Orthorhombic V4PdIn from first principles

V4PdIn was derived from Nb4PdIn (Cmmm; itself a constructed crystal) by replacing Nb by V.

r2SCAN: meta-GGA DFT (VASP), gave the structure
PBEsol: plane-wave DFT (Quantum ESPRESSO), relaxed for itself
PET-OMAD-S: machine-learned potential, relaxed for itself
BEEF-vdW: plane-wave DFT (VASP), at the r2SCAN geometry

Computing times, on virtual CPUs of a shared Intel Xeon server
Method | k-points | One run
r2SCAN (VASP) | 10×8×10 | not given
r2SCAN (GPAW) | 10×8×10 | 8.4 min on 8 CPUs
PBEsol (Quantum ESPRESSO) | 10×8×10 | not given
BEEF-vdW (VASP) | 10×8×10 | not given
PET-OMAD-S | n/a | under 1 s on 1 CPU
One run is the wall time to compute the 6-atom cell from scratch, at fixed geometry with those k-points, plus any analysis of its bands, orbitals and charges, which differs between methods.

BEEF-vdW is a GGA with nonlocal correlation for dispersion forces, fitted with surface chemistry in mind. The density of states is a broadened average over interpolated bands, and can be 20% or more from the value at the Fermi level itself.

The crystal is orthorhombic, Cmmm (No. 65), with a = 3.170 Å, b = 13.166 Å, c = 4.243 Å. Its sites are V 4i (0, 0.3262, 0), 4j (0, 0.1780, 1/2); Pd 2a (0, 0, 0); In 2c (0, 1/2, 1/2).

At 0 K, PET-OMAD-S finds no imaginary vibration in a supercell of 24 atoms.

Method | Formation energy (eV/atom) | Volume per atom (Å³) | Bulk modulus (GPa) | Density of states within 0.4 eV of E_F (states/eV per atom)
r2SCAN | −0.139 | 14.76 | n/a | 0.86
PBEsol | −0.121 | 14.39 | n/a | 0.93
PET-OMAD-S | −0.103 | 14.45 | 163 | n/a
BEEF-vdW | n/a | n/a | n/a | 0.98

It has no band gap in r2SCAN, and the states at the Fermi level are mainly V d.